Relaxed structures from a DFT study of the aqueous cleavage of the Ga-O bond of Ga(OH)2(H2O)-OGa(OH)2(H2O) (a cluster model of Ga2O3) by NH3; 3 further explicit waters

They can include metastable forms and fragments. Learned potentials proposed many of the starting structures.

The reactants' complex (2 Ga, 17 H, 1 N and 10 O atoms, singlet), relaxed in B3LYP-D4 in a continuum of water:
30
pbc="F F F"
O 0.817 -2.308 -1.998
Ga 0.612 -0.47 -2.112
O 0.475 0.119 -3.851
O 1.939 0.357 -1.092
O -0.989 -0.103 -1.142
Ga -1.679 -1.195 0.266
O -0.348 -2.447 0.583
O -1.868 -0.192 1.818
O -1.341 2.517 -0.881
N 1.821 -0.901 1.414
O -3.269 -1.827 -0.432
O 0.269 1.156 2.631
O 1.067 2.522 0.344
H 0.331 -2.772 -2.696
H 0.443 1.087 -3.894
H 2.775 0.458 -1.572
H 1.435 1.771 -0.187
H 0.064 -2.655 -0.284
H -2.708 0.289 1.839
H -0.479 2.639 -0.397
H -2.03 2.752 -0.24
H 2.062 -0.445 0.505
H 2.638 -1.36 1.824
H 1.446 -0.175 2.053
H 0.16 1.473 3.539
H -3.743 -2.383 0.204
H 0.826 2.115 1.207
H -0.585 0.697 2.382
H -1.196 0.873 -1.052
H 1.054 -1.593 1.219

The products' complex (2 Ga, 17 H, 1 N and 10 O atoms, singlet), relaxed in B3LYP-D4 in a continuum of water:
30
pbc="F F F"
O 1.54 3.321 -0.707
Ga 1.305 1.696 0.123
O -0.27 1.812 1.074
O 1.132 0.353 -1.269
O 2.758 0.998 1.044
Ga -0.879 -1.878 0.823
O -0.901 -0.608 2.172
O 0.669 -1.903 -0.208
O -1.362 -3.528 1.495
N -2.274 -1.243 -0.455
O 2.848 -1.653 1.463
O -0.882 0.981 -2.861
O -2.264 1.671 -0.647
H 2.401 3.377 -1.148
H -0.459 0.96 1.542
H 0.926 -0.587 -0.879
H 0.404 0.573 -1.926
H -0.346 -0.869 2.922
H 1.467 -1.962 0.371
H 2.952 1.503 1.848
H -1.081 -4.246 0.909
H -2.351 -0.21 -0.489
H -2.071 -1.561 -1.409
H -3.197 -1.612 -0.207
H 2.863 -0.665 1.329
H 3.703 -1.967 1.133
H -0.67 1.737 -3.43
H -1.472 1.34 -2.151
H -1.543 1.828 0.036
H -2.947 2.341 -0.5

An intermediate (2 Ga, 17 H, 1 N and 10 O atoms, singlet), relaxed in B3LYP-D4 in a continuum of water:
30
pbc="F F F"
O 2.82 -1.375 0.822
Ga 0.98 -1.405 0.649
O 0.558 -1.574 -1.164
O 0.126 -2.594 1.762
O 0.233 0.308 1.082
Ga -1.618 0.624 1.305
O -2.015 1.756 2.689
O -2.324 -1.069 1.504
O 1.452 2.127 -0.376
N -2.179 1.39 -0.446
O 3.888 0.886 -0.181
O -0.016 0.783 -2.278
O -2.191 -2.114 -1.088
H 3.106 -1.526 1.735
H 1.122 -2.209 -1.629
H -0.801 -2.295 1.841
H 0.231 -0.133 -1.967
H -1.736 2.665 2.503
H -3.144 -1.085 2.019
H 0.703 1.053 0.588
H 2.366 1.749 -0.384
H -2.297 2.407 -0.397
H -1.476 1.191 -1.185
H -3.074 0.997 -0.754
H 3.541 0.026 0.184
H 4.315 0.652 -1.018
H 1.03 1.793 -1.199
H -0.027 0.753 -3.245
H -2.353 -1.802 -0.17
H -1.224 -1.977 -1.201
